Relaxed structures from a DFT study of these cases:
- Mo(CO)6 adsorbed on a full inhibitor layer of butyl(dimethylamino)dimethylsilane (bound by SiMe2(nBu)(NMe2) + H* → SiC6H15* + C2H7N; 2.7 per nm²) on amorphous Al2O3 with 7.2 OH per nm²
- the reaction Mo(CO)6 → Mo(CO)5* + CO at a full inhibitor layer of butyl(dimethylamino)dimethylsilane (bound by SiMe2(nBu)(NMe2) + H* → SiC6H15* + C2H7N; 2.7 per nm²) on amorphous Al2O3 with 7.2 OH per nm²
- Mo(CO)6 adsorbed on a full inhibitor layer of butyl(dimethylamino)dimethylsilane (bound by SiMe2(nBu)(NMe2) + H* → SiC6H15* + C2H7N; 2.7 per nm²), less one molecule per cell, on amorphous Al2O3 with 7.2 OH per nm²
- the reaction Mo(CO)6 → Mo(CO)5* + CO at a full inhibitor layer of butyl(dimethylamino)dimethylsilane (bound by SiMe2(nBu)(NMe2) + H* → SiC6H15* + C2H7N; 2.7 per nm²), less one molecule per cell, on amorphous Al2O3 with 7.2 OH per nm²

They can include metastable forms and reference structures, such as a clean host or a free molecule. Learned potentials proposed many of the starting structures, and made any amorphous part.

A slab (Al36C24H56MoO67Si3), relaxed in r2SCAN+rVV10 with the first 52 atoms held:
187
Lattice="10.3634 0 0 -0.0736 10.699 0 0 0 32.5" pbc="T T F"
H 0.559 4.656 6
H 9.607 0.713 6.199
H 5.632 10.403 6.731
O 0.467 5.129 6.829
O 9.748 10.666 6.761
H 9.216 6.821 7.071
O 5.081 10.394 7.52
H 5.85 3.325 7.611
H 1.074 0.032 7.696
O 8.667 6.339 7.703
O 9.895 2.857 7.856
O 7.309 9.059 7.923
O 7.394 1.112 8.008
O 5.21 2.731 8.013
O 2.407 3.369 8.13
Al 9.449 4.684 8.081
Al 1.776 5.05 8.104
O 2.843 6.349 8.106
Al 8.641 10.293 8.097
O 1.708 0.529 8.281
Al 1.059 2.227 8.485
Al 5.694 1.061 8.626
O 7.882 4.029 8.639
O 9.609 8.793 8.656
Al 8.473 2.212 8.85
Al 5.698 9.097 8.78
Al 8.071 7.672 8.858
O 3.776 9.044 9.201
Al 3.864 3.176 9.336
O 0.419 4.942 9.326
O 9.387 0.712 9.424
Al 3.141 7.388 9.432
O 4.031 1.361 9.509
O 6.329 7.542 9.528
Al 2.936 10.63 9.5
O 5.972 10.427 9.972
Al 6.879 4.149 10.114
O 0.801 2.328 10.245
O 5.134 4.168 10.174
Al 10.305 8.272 10.16
O 1.593 7.613 10.329
O 9.011 7.104 10.36
O 7.605 2.534 10.503
O 2.728 4.054 10.619
Al 0.226 0.58 10.739
O 4.096 6.629 10.674
Al 0.954 4.024 10.781
O 1.936 10.629 10.955
O 7.274 5.504 11.122
Al 5.875 6.843 11.183
O 9.971 9.604 11.252
Al 4.009 4.947 11.604
Al 5.887 10.127 11.645
Al 8.888 5.931 11.697
O 10.047 4.543 11.945
Al 8.019 1.818 12.088
Al 1.991 7.271 12.086
O 9.744 1.319 12.218
O 6.375 8.455 12.19
O 4.388 10.524 12.518
O 6.891 0.557 12.576
O 2.467 5.646 12.555
O 5.238 5.961 12.611
O 0.27 7.434 12.671
Al 2.547 10.385 12.699
O 4.522 3.56 12.765
Al 10.084 9.131 12.896
O 2.736 8.527 13.081
O 7.644 3.125 13.185
O 2.306 1.416 13.33
O 8.609 5.93 13.506
O 0.875 10.216 13.542
Al 0.393 1.195 13.724
Al 3.491 2.584 13.819
Al 6.018 3.326 13.784
Al 9.657 4.356 13.799
Al 7.067 8.521 13.869
O 8.817 8.626 13.972
Al 5.327 0.229 14.061
O 0.291 2.912 14.331
Al 2.258 5.352 14.3
Al 5.135 6.132 14.313
Al 9.964 7.039 14.449
O 5.064 1.909 14.505
O 0.537 5.504 14.514
H 1.235 3.251 14.643
O 2.613 3.733 14.775
O 3.5 6.545 14.844
O 6.493 7.146 14.776
O 6.61 10.002 14.797
O 6.05 4.711 14.913
O 3.842 9.987 14.936
O 9.415 0.919 14.96
Al 2.847 8.298 14.959
Al 7.64 5.629 15.094
O 0.998 8.015 15.208
O 8.659 4.149 15.35
Al 8.026 10.683 15.689
Al 9.2 2.533 15.873
O 8.85 6.756 15.934
H 3.786 10.19 15.882
H 0.923 8.063 16.171
H 8.547 7.595 16.33
O 7.621 1.616 16.365
O 3.008 8.367 16.725
H 2.889 2.72 16.939
O 8.426 9.519 16.893
H 6.955 1.857 17.013
H 6.078 7.304 17.123
O 10.248 2.593 17.222
H 1.848 5.443 17.227
H 5.262 3.291 17.279
H 0.087 5.507 17.35
H 4.897 6.001 17.409
H 5.472 10.088 17.445
H 0.65 0.335 17.705
C 5.302 6.94 17.8
H 1.129 9.358 17.767
C 0.995 5.184 17.864
C 2.659 2.634 18.008
Si 3.959 8.225 18.031
H 2.639 1.562 18.239
Si 0.926 3.344 18.224
H 5.28 1.875 18.332
C 5.178 2.968 18.326
C 4.779 9.892 18.272
C 0.507 10.1 18.27
H 4.027 10.687 18.293
Si 9.068 9.648 18.413
H 9.257 7.217 18.579
C 3.77 3.322 18.812
H 7.287 3.371 18.75
H 3.656 4.413 18.761
H 1.095 5.769 18.781
H 5.77 6.72 18.761
H 8.635 1.29 18.983
C 6.294 3.59 19.158
H 6.193 4.676 19.198
H 7.739 7.77 19.242
C 8.815 7.985 19.228
H 5.353 9.966 19.195
H 0.948 10.277 19.256
H 7.236 0.275 19.37
C 8.325 0.321 19.382
H 1.915 8.004 19.37
C 2.963 7.762 19.565
H 2.992 6.672 19.685
H 3.68 3.064 19.876
C 0.362 3.067 19.986
H 9.687 3.382 20.127
H 0.419 2.008 20.248
H 6.278 3.213 20.183
H 8.646 0.288 20.427
H 9.683 5.72 20.457
C 9.389 7.833 20.638
H 0.089 8.103 20.642
H 5.544 8.228 20.58
H 0.977 3.631 20.692
H 3.379 9.528 20.725
C 3.407 8.442 20.868
H 4.67 5.891 20.969
H 8.18 6.159 21.237
C 9.245 6.415 21.18
O 5.268 0.911 21.265
H 8.902 8.537 21.324
C 4.798 8.034 21.359
H 2.685 8.223 21.666
C 4.879 6.576 21.795
O 0.701 10.661 21.912
C 4.507 0.973 22.114
H 5.872 6.332 22.179
H 5.082 8.672 22.202
C 1.639 0.401 22.516
C 9.906 6.223 22.537
H 0.614 6.435 22.479
H 4.153 6.37 22.585
O 2.53 4.138 22.764
H 9.792 5.199 22.9
C 2.756 3.063 23.076
H 9.475 6.894 23.286
Mo 3.173 1.14 23.666
C 3.492 9.914 24.272
O 3.691 8.846 24.62
C 4.696 1.834 24.858
C 1.86 1.358 25.232
O 5.542 2.213 25.523
O 1.136 1.49 26.103

A slab (Al36C24H56MoO67Si3), relaxed in r2SCAN+rVV10 with the first 52 atoms held:
187
Lattice="10.3634 0 0 -0.0736 10.699 0 0 0 32.5" pbc="T T F"
H 0.559 4.656 6
H 9.607 0.713 6.199
H 5.632 10.403 6.731
O 0.467 5.129 6.829
O 9.748 10.666 6.761
H 9.216 6.821 7.071
O 5.081 10.394 7.52
H 5.85 3.325 7.611
H 1.074 0.032 7.696
O 8.667 6.339 7.703
O 9.895 2.857 7.856
O 7.309 9.059 7.923
O 7.394 1.112 8.008
O 5.21 2.731 8.013
O 2.407 3.369 8.13
Al 9.449 4.684 8.081
Al 1.776 5.05 8.104
O 2.843 6.349 8.106
Al 8.641 10.293 8.097
O 1.708 0.529 8.281
Al 1.059 2.227 8.485
Al 5.694 1.061 8.626
O 7.882 4.029 8.639
O 9.609 8.793 8.656
Al 8.473 2.212 8.85
Al 5.698 9.097 8.78
Al 8.071 7.672 8.858
O 3.776 9.044 9.201
Al 3.864 3.176 9.336
O 0.419 4.942 9.326
O 9.387 0.712 9.424
Al 3.141 7.388 9.432
O 4.031 1.361 9.509
O 6.329 7.542 9.528
Al 2.936 10.63 9.5
O 5.972 10.427 9.972
Al 6.879 4.149 10.114
O 0.801 2.328 10.245
O 5.134 4.168 10.174
Al 10.305 8.272 10.16
O 1.593 7.613 10.329
O 9.011 7.104 10.36
O 7.605 2.534 10.503
O 2.728 4.054 10.619
Al 0.226 0.58 10.739
O 4.096 6.629 10.674
Al 0.954 4.024 10.781
O 1.936 10.629 10.955
O 7.274 5.504 11.122
Al 5.875 6.843 11.183
O 9.971 9.604 11.252
Al 4.009 4.947 11.604
Al 5.889 10.117 11.638
Al 8.888 5.93 11.697
O 10.055 4.547 11.954
Al 8.012 1.814 12.088
Al 1.994 7.273 12.088
O 9.74 1.323 12.219
O 6.378 8.448 12.185
O 4.391 10.531 12.488
O 6.889 0.545 12.583
O 2.47 5.649 12.564
O 5.238 5.967 12.613
O 0.277 7.442 12.682
Al 2.555 10.393 12.706
O 4.51 3.567 12.762
Al 10.089 9.138 12.899
O 2.74 8.532 13.076
O 7.621 3.117 13.176
O 2.295 1.434 13.317
O 8.619 5.943 13.504
O 0.877 10.224 13.547
Al 0.392 1.205 13.724
Al 3.481 2.594 13.818
Al 6.005 3.336 13.778
Al 9.681 4.372 13.811
Al 7.066 8.511 13.863
Al 5.343 0.243 14.027
O 8.815 8.642 13.974
Al 2.269 5.36 14.313
Al 5.13 6.143 14.315
O 0.291 2.915 14.36
O 5.056 1.914 14.491
O 0.548 5.516 14.535
Al 9.972 7.051 14.461
H 1.234 3.252 14.677
O 2.62 3.74 14.792
O 6.494 7.147 14.785
O 6.589 9.979 14.791
O 6.045 4.72 14.903
O 3.501 6.569 14.852
O 3.802 10.046 14.872
O 9.401 0.918 14.953
Al 2.85 8.327 14.956
Al 7.636 5.639 15.08
O 1.003 8.029 15.216
O 8.641 4.152 15.322
Al 8.024 10.647 15.661
Al 9.115 2.52 15.846
H 3.695 10.324 15.793
O 8.856 6.752 15.934
H 0.923 8.123 16.176
O 7.532 1.582 16.277
H 8.558 7.586 16.344
O 3.02 8.457 16.712
H 6.837 1.836 16.889
H 4.898 2.973 16.917
O 8.494 9.494 16.857
H 3.77 5.197 17.095
H 6.204 8.268 17.147
H 5.075 0.199 17.318
O 10.009 2.592 17.303
H 1.18 5.208 17.282
H 2.441 3.065 17.353
H 1.127 9.727 17.638
H 5.979 4.162 17.659
H 0.539 0.666 17.8
C 5.049 3.607 17.796
H 5.427 6.8 17.768
H 3.432 0.505 17.92
H 8.4 5.257 17.939
C 5.57 7.871 17.942
C 3.862 4.544 17.97
Si 3.924 8.756 18.027
C 4.265 10.612 18.081
C 2.559 3.786 18.17
C 1.313 4.678 18.236
C 0.485 10.369 18.246
Si 9.126 9.672 18.379
Si 10.167 3.618 18.561
H 5.165 2.958 18.67
H 9.94 7.365 18.726
H 7.744 3.829 18.768
C 8.563 4.555 18.759
H 4.031 5.205 18.828
H 8.054 1.108 18.937
H 6.113 7.978 18.885
H 4.76 0.234 19.036
H 1.439 5.448 19.005
H 2.645 3.192 19.09
H 8.259 7.497 19.184
C 9.222 8.015 19.248
H 0.952 10.452 19.232
C 8.062 0.096 19.347
H 1.927 8.252 19.333
H 6.967 10.409 19.317
C 2.995 8.212 19.57
H 8.512 5.114 19.693
H 3.207 7.15 19.737
H 0.932 1.996 20.102
C 0.1 2.699 20.168
H 8.354 0.172 20.397
H 9.583 2.142 20.491
C 9.637 8.154 20.72
H 5.387 9.34 20.651
H 3.002 10.062 20.684
H 0.211 8.72 20.795
O 5.616 1.682 20.896
H 0.14 6.194 20.864
H 5.129 6.848 20.904
C 3.256 9.009 20.855
H 0.333 3.426 20.954
O 2.564 5.1 21.338
H 8.89 8.747 21.26
C 9.817 6.821 21.442
C 4.688 8.928 21.388
H 8.857 6.293 21.461
H 2.578 8.664 21.646
C 4.963 2.108 21.731
C 5.124 7.518 21.768
C 3.016 4.291 22.004
H 6.13 7.514 22.194
H 4.771 9.575 22.269
H 4.445 7.093 22.513
O 1.503 0.781 22.717
C 2.329 1.547 22.892
C -0.026 6.979 22.863
H 0.95 7.471 22.871
Mo 3.847 2.894 23.259
H 0.085 6.012 23.36
H 9.658 7.584 23.468
C 5.39 4.193 23.643
O 6.261 4.901 23.847
C 4.691 1.54 24.552
C 2.762 3.705 24.806
O 5.166 0.79 25.269
O 2.161 4.164 25.66

A slab (Al36C24H56MoO67Si3), relaxed in r2SCAN+rVV10 with the first 52 atoms held:
187
Lattice="10.3634 0 0 -0.0736 10.699 0 0 0 32.5" pbc="T T F"
H 0.559 4.656 6
H 9.607 0.713 6.199
H 5.632 10.403 6.731
O 0.467 5.129 6.829
O 9.748 10.666 6.761
H 9.216 6.821 7.071
O 5.081 10.394 7.52
H 5.85 3.325 7.611
H 1.074 0.032 7.696
O 8.667 6.339 7.703
O 9.895 2.857 7.856
O 7.309 9.059 7.923
O 7.394 1.112 8.008
O 5.21 2.731 8.013
O 2.407 3.369 8.13
Al 9.449 4.684 8.081
Al 1.776 5.05 8.104
O 2.843 6.349 8.106
Al 8.641 10.293 8.097
O 1.708 0.529 8.281
Al 1.059 2.227 8.485
Al 5.694 1.061 8.626
O 7.882 4.029 8.639
O 9.609 8.793 8.656
Al 8.473 2.212 8.85
Al 5.698 9.097 8.78
Al 8.071 7.672 8.858
O 3.776 9.044 9.201
Al 3.864 3.176 9.336
O 0.419 4.942 9.326
O 9.387 0.712 9.424
Al 3.141 7.388 9.432
O 4.031 1.361 9.509
O 6.329 7.542 9.528
Al 2.936 10.63 9.5
O 5.972 10.427 9.972
Al 6.879 4.149 10.114
O 0.801 2.328 10.245
O 5.134 4.168 10.174
Al 10.305 8.272 10.16
O 1.593 7.613 10.329
O 9.011 7.104 10.36
O 7.605 2.534 10.503
O 2.728 4.054 10.619
Al 0.226 0.58 10.739
O 4.096 6.629 10.674
Al 0.954 4.024 10.781
O 1.936 10.629 10.955
O 7.274 5.504 11.122
Al 5.875 6.843 11.183
O 9.971 9.604 11.252
Al 4.009 4.947 11.604
Al 5.889 10.117 11.638
Al 8.888 5.93 11.697
O 10.055 4.547 11.954
Al 8.012 1.814 12.088
Al 1.993 7.273 12.088
O 9.74 1.323 12.218
O 6.378 8.448 12.185
O 4.391 10.53 12.489
O 6.889 0.545 12.583
O 2.47 5.648 12.564
O 5.238 5.967 12.613
O 0.277 7.441 12.681
Al 2.555 10.393 12.706
O 4.51 3.567 12.762
Al 10.089 9.137 12.899
O 2.74 8.532 13.076
O 7.621 3.117 13.176
O 2.295 1.433 13.317
O 8.619 5.943 13.504
O 0.877 10.224 13.546
Al 0.392 1.204 13.723
Al 3.481 2.594 13.818
Al 6.005 3.336 13.779
Al 9.68 4.372 13.811
Al 7.066 8.511 13.863
Al 5.343 0.243 14.027
O 8.815 8.641 13.974
Al 2.269 5.36 14.313
Al 5.13 6.142 14.315
O 0.291 2.914 14.359
O 5.056 1.914 14.492
O 0.548 5.516 14.535
Al 9.971 7.051 14.461
H 1.233 3.252 14.676
O 2.619 3.74 14.791
O 6.494 7.146 14.784
O 6.59 9.979 14.791
O 6.044 4.72 14.904
O 3.5 6.569 14.853
O 3.803 10.044 14.874
O 9.402 0.918 14.951
Al 2.849 8.327 14.956
Al 7.636 5.639 15.08
O 1.001 8.03 15.215
O 8.641 4.152 15.321
Al 8.025 10.647 15.662
Al 9.117 2.519 15.844
H 3.696 10.321 15.795
O 8.856 6.751 15.934
H 0.92 8.128 16.174
O 7.535 1.581 16.278
H 8.558 7.586 16.345
O 3.017 8.457 16.712
H 6.841 1.837 16.891
H 4.916 2.935 16.929
O 8.497 9.494 16.858
H 3.798 5.167 17.086
H 6.198 8.265 17.136
H 5.063 0.195 17.334
O 10.017 2.592 17.297
H 2.454 3.05 17.345
H 1.206 5.202 17.284
H 6.001 4.128 17.662
H 1.126 9.725 17.652
H 0.54 0.666 17.805
C 5.068 3.576 17.803
H 5.426 6.792 17.752
H 3.424 0.491 17.949
H 8.411 5.247 17.93
C 5.569 7.861 17.932
C 3.884 4.519 17.965
Si 3.922 8.743 18.029
C 4.26 10.6 18.1
C 2.577 3.768 18.164
C 1.336 4.666 18.234
C 0.482 10.371 18.256
Si 9.123 9.674 18.381
Si 10.183 3.615 18.556
H 5.18 2.935 18.682
H 9.948 7.373 18.735
H 7.763 3.84 18.801
C 8.586 4.562 18.762
H 4.052 5.184 18.821
H 8.041 1.106 18.941
H 6.117 7.963 18.872
H 1.466 5.431 19.008
H 4.76 0.215 19.054
H 2.662 3.171 19.082
H 8.266 7.492 19.188
H 0.945 10.457 19.243
C 8.05 0.092 19.346
C 9.224 8.018 19.253
H 1.927 8.235 19.338
H 6.957 10.402 19.307
C 2.996 8.184 19.569
H 8.556 5.14 19.684
H 3.202 7.119 19.72
H 0.973 2.024 20.107
C 0.11 2.689 20.16
H 8.333 0.163 20.399
H 9.611 2.089 20.45
C 9.634 8.165 20.726
H 5.398 9.291 20.652
H 3.016 10.017 20.707
H 0.193 8.755 20.804
O 5.596 1.642 20.948
H 0.197 6.234 20.88
H 5.137 6.796 20.871
C 3.269 8.961 20.864
H 0.29 3.414 20.961
H 8.87 8.74 21.265
O 2.565 5.039 21.352
C 9.846 6.839 21.449
C 4.703 8.87 21.387
H 8.903 6.279 21.454
C 5.139 7.453 21.744
H 2.594 8.608 21.653
C 4.908 2.037 21.771
C 2.969 4.207 22.023
H 6.147 7.442 22.163
H 4.792 9.504 22.276
H 4.464 7.019 22.488
O 1.399 0.68 22.622
C 2.224 1.44 22.83
C -0.025 7.012 22.878
H 0.931 7.542 22.901
Mo 3.732 2.773 23.279
H 0.115 6.05 23.375
H 9.627 7.591 23.473
C 5.252 4.063 23.769
O 6.105 4.773 24.035
C 4.525 1.376 24.559
C 2.583 3.543 24.8
O 4.971 0.597 25.265
O 1.943 3.977 25.64

A slab (Al36C18H42MoO67Si2), relaxed in r2SCAN+rVV10 with the first 52 atoms held:
166
Lattice="10.3634 0 0 -0.0736 10.699 0 0 0 32.5" pbc="T T F"
H 0.559 4.656 6
H 9.607 0.713 6.199
H 5.632 10.403 6.731
O 0.467 5.129 6.829
O 9.748 10.666 6.761
H 9.216 6.821 7.071
O 5.081 10.394 7.52
H 5.85 3.325 7.611
H 1.074 0.032 7.696
O 8.667 6.339 7.703
O 9.895 2.857 7.856
O 7.309 9.059 7.923
O 7.394 1.112 8.008
O 5.21 2.731 8.013
O 2.407 3.369 8.13
Al 9.449 4.684 8.081
Al 1.776 5.05 8.104
O 2.843 6.349 8.106
Al 8.641 10.293 8.097
O 1.708 0.529 8.281
Al 1.059 2.227 8.485
Al 5.694 1.061 8.626
O 7.882 4.029 8.639
O 9.609 8.793 8.656
Al 8.473 2.212 8.85
Al 5.698 9.097 8.78
Al 8.071 7.672 8.858
O 3.776 9.044 9.201
Al 3.864 3.176 9.336
O 0.419 4.942 9.326
O 9.387 0.712 9.424
Al 3.141 7.388 9.432
O 4.031 1.361 9.509
O 6.329 7.542 9.528
Al 2.936 10.63 9.5
O 5.972 10.427 9.972
Al 6.879 4.149 10.114
O 0.801 2.328 10.245
O 5.134 4.168 10.174
Al 10.305 8.272 10.16
O 1.593 7.613 10.329
O 9.011 7.104 10.36
O 7.605 2.534 10.503
O 2.728 4.054 10.619
Al 0.226 0.58 10.739
O 4.096 6.629 10.674
Al 0.954 4.024 10.781
O 1.936 10.629 10.955
O 7.274 5.504 11.122
Al 5.875 6.843 11.183
O 9.971 9.604 11.252
Al 4.009 4.947 11.604
Al 5.888 10.118 11.639
Al 8.891 5.933 11.7
O 10.052 4.543 11.952
Al 8.015 1.818 12.087
Al 1.988 7.266 12.085
O 9.743 1.325 12.216
O 6.376 8.45 12.194
O 4.388 10.534 12.489
O 6.88 0.559 12.574
O 2.471 5.645 12.567
O 5.236 5.97 12.619
O 0.265 7.424 12.666
Al 2.555 10.391 12.693
O 4.513 3.566 12.765
Al 10.091 9.126 12.898
O 2.731 8.53 13.067
O 7.634 3.124 13.179
O 2.306 1.426 13.326
O 8.609 5.929 13.509
O 0.88 10.221 13.534
Al 0.402 1.2 13.715
Al 3.49 2.59 13.828
Al 6.012 3.34 13.777
Al 9.666 4.358 13.809
Al 7.062 8.511 13.878
Al 5.355 0.244 14.024
O 8.814 8.627 13.97
Al 2.265 5.354 14.315
Al 5.127 6.146 14.323
O 0.295 2.91 14.352
O 5.071 1.916 14.497
O 0.543 5.505 14.53
Al 9.96 7.034 14.454
H 1.235 3.249 14.675
O 2.623 3.737 14.798
O 6.488 7.149 14.808
O 6.618 10.002 14.78
O 9.418 0.908 14.942
O 6.044 4.719 14.909
O 3.491 6.57 14.862
Al 2.841 8.325 14.943
O 3.878 9.996 14.882
Al 7.638 5.63 15.095
O 0.981 8.032 15.185
O 8.646 4.135 15.341
Al 8.047 10.647 15.664
H 3.849 10.144 15.839
Al 9.18 2.51 15.854
O 8.856 6.744 15.937
H 0.83 8.237 16.116
H 8.575 7.597 16.334
O 7.625 1.558 16.367
O 3.017 8.51 16.686
O 8.5 9.385 16.771
H 6.937 1.808 16.987
H 5.141 2.856 16.991
O 10.176 2.57 17.244
H 4.015 5.083 17.289
H 2.69 2.967 17.387
H 1.481 5.153 17.642
H 2.166 0.581 17.748
H 6.233 4.037 17.734
H 8.509 9.553 17.714
C 5.313 3.466 17.884
H 3.923 0.531 17.952
H 8.922 5.38 17.985
C 4.119 4.378 18.123
H 0.386 8.802 18.212
Si 2.838 8.953 18.226
C 2.977 0.123 18.326
C 2.828 3.587 18.279
C 1.586 4.451 18.483
Si -0.004 3.464 18.59
H 5.461 2.799 18.741
H 1.118 7.282 18.699
H 7.979 4.116 18.796
C 8.933 4.652 18.8
H 5.178 8.406 18.812
O 6.579 0.211 18.934
C 1.167 8.369 18.854
H 4.292 4.982 19.021
H 2.938 2.893 19.121
H 8.757 7.866 19.117
C 4.203 8.227 19.274
H 2.869 0.477 19.354
H 1.699 5.071 19.384
H 4.083 7.146 19.382
H 8.989 5.197 19.745
H 0.841 1.582 19.998
C 6.483 0.422 20.056
H 9.45 1.722 20.063
C 0.018 2.298 20.055
C 8.726 8.273 20.13
H 8.573 9.356 20.062
C 0.87 8.695 20.322
H 4.22 8.661 20.277
H 0.727 9.776 20.436
H 7.851 7.842 20.623
H 10.198 6.889 20.865
C 10.011 7.969 20.887
H 1.738 8.437 20.94
H 0.095 2.822 21.011
O 6.97 3.914 21.482
C 6.745 2.813 21.675
C 4.313 1.21 21.846
O 3.195 1.427 21.765
H 9.891 8.241 21.94
Mo 6.321 0.834 22.054
C 8.315 0.434 22.379
C 5.856 9.557 22.464
O 9.405 0.189 22.61
O 5.655 8.463 22.715
C 6.133 1.279 24.053
O 6.029 1.529 25.161

A slab (Al36C18H42MoO67Si2), relaxed in r2SCAN+rVV10 with the first 52 atoms held:
166
Lattice="10.3634 0 0 -0.0736 10.699 0 0 0 32.5" pbc="T T F"
H 0.559 4.656 6
H 9.607 0.713 6.199
H 5.632 10.403 6.731
O 0.467 5.129 6.829
O 9.748 10.666 6.761
H 9.216 6.821 7.071
O 5.081 10.394 7.52
H 5.85 3.325 7.611
H 1.074 0.032 7.696
O 8.667 6.339 7.703
O 9.895 2.857 7.856
O 7.309 9.059 7.923
O 7.394 1.112 8.008
O 5.21 2.731 8.013
O 2.407 3.369 8.13
Al 9.449 4.684 8.081
Al 1.776 5.05 8.104
O 2.843 6.349 8.106
Al 8.641 10.293 8.097
O 1.708 0.529 8.281
Al 1.059 2.227 8.485
Al 5.694 1.061 8.626
O 7.882 4.029 8.639
O 9.609 8.793 8.656
Al 8.473 2.212 8.85
Al 5.698 9.097 8.78
Al 8.071 7.672 8.858
O 3.776 9.044 9.201
Al 3.864 3.176 9.336
O 0.419 4.942 9.326
O 9.387 0.712 9.424
Al 3.141 7.388 9.432
O 4.031 1.361 9.509
O 6.329 7.542 9.528
Al 2.936 10.63 9.5
O 5.972 10.427 9.972
Al 6.879 4.149 10.114
O 0.801 2.328 10.245
O 5.134 4.168 10.174
Al 10.305 8.272 10.16
O 1.593 7.613 10.329
O 9.011 7.104 10.36
O 7.605 2.534 10.503
O 2.728 4.054 10.619
Al 0.226 0.58 10.739
O 4.096 6.629 10.674
Al 0.954 4.024 10.781
O 1.936 10.629 10.955
O 7.274 5.504 11.122
Al 5.875 6.843 11.183
O 9.971 9.604 11.252
Al 4.009 4.947 11.604
Al 5.888 10.116 11.636
Al 8.893 5.933 11.701
O 10.052 4.541 11.954
Al 8.015 1.819 12.087
Al 1.988 7.266 12.085
O 9.742 1.324 12.218
O 6.375 8.448 12.191
O 4.387 10.533 12.481
O 6.875 0.563 12.575
O 2.475 5.649 12.571
O 5.234 5.973 12.62
O 0.263 7.418 12.661
Al 2.554 10.39 12.693
O 4.52 3.564 12.758
Al 10.092 9.121 12.897
O 2.729 8.531 13.067
O 7.64 3.123 13.184
O 2.304 1.424 13.327
O 8.605 5.922 13.511
O 0.878 10.218 13.535
Al 0.398 1.196 13.72
Al 3.489 2.592 13.816
Al 6.014 3.336 13.777
Al 9.661 4.351 13.811
Al 7.061 8.502 13.874
Al 5.359 0.244 14.012
O 8.811 8.614 13.959
Al 2.262 5.363 14.319
Al 5.123 6.146 14.325
O 0.293 2.905 14.361
O 5.065 1.912 14.491
O 0.538 5.5 14.531
Al 9.953 7.03 14.453
H 1.232 3.249 14.671
O 2.626 3.743 14.785
O 6.484 7.146 14.813
O 6.613 9.992 14.772
O 9.416 0.904 14.949
O 6.041 4.717 14.906
O 3.49 6.581 14.874
Al 2.831 8.336 14.948
O 3.875 9.987 14.873
Al 7.635 5.626 15.098
O 0.976 8.024 15.173
O 8.647 4.134 15.351
Al 8.031 10.651 15.66
H 3.839 10.214 15.813
Al 9.164 2.504 15.867
O 8.85 6.744 15.94
H 0.873 8.204 16.117
O 7.59 1.567 16.325
H 8.56 7.596 16.334
O 2.905 8.537 16.708
O 8.423 9.39 16.785
H 5.266 2.904 16.916
H 6.942 1.791 16.997
H 2.763 2.991 17.205
O 10.123 2.526 17.287
H 4.104 5.103 17.26
H 4.035 0.746 17.418
H 1.519 5.121 17.449
H 5.376 10.363 17.547
H 8.797 9.608 17.641
C 5.386 3.47 17.844
H 6.308 4.053 17.77
H 8.919 5.362 17.998
C 4.409 10.625 17.991
C 2.874 3.571 18.128
C 4.174 4.36 18.064
Si 3.287 9.121 18.163
C 1.639 4.454 18.314
H 0.338 8.209 18.318
H 1.324 10.54 18.451
Si 0.058 3.482 18.569
H 5.496 2.762 18.672
H 5.091 7.507 18.688
C 9.008 4.673 18.842
H 2.942 2.845 18.948
H 8.061 4.134 18.95
H 4.685 0.338 18.984
H 4.3 4.926 18.993
C 1.738 9.707 19.038
O 7.435 0.815 19.22
H 1.781 5.112 19.184
C 4.188 7.858 19.196
H 8.314 7.859 19.175
C 0.643 8.666 19.272
H 3.558 6.987 19.385
H 9.46 10.145 19.374
H 9.149 5.266 19.748
H 1.024 7.836 19.879
H 1.043 1.69 20.01
C 9.779 9.267 19.951
H 2.027 10.147 20.003
C 0.254 2.437 20.112
C 8.625 8.291 20.13
H 4.487 8.271 20.164
C 7.143 1.011 20.308
H 9.694 1.903 20.343
H 7.75 8.774 20.573
H 8.909 7.464 20.784
H 10.083 9.673 20.923
H 0.501 3.064 20.974
O 3.64 2.092 21.381
C 4.714 1.851 21.683
O 7.513 4.444 21.906
C 7.203 3.353 22.017
Mo 6.632 1.387 22.251
C 5.976 10.134 22.512
O 5.642 9.053 22.666
C 8.538 0.892 22.852
O 9.588 0.607 23.196
C 6.125 1.788 24.205
O 5.841 2.013 25.287
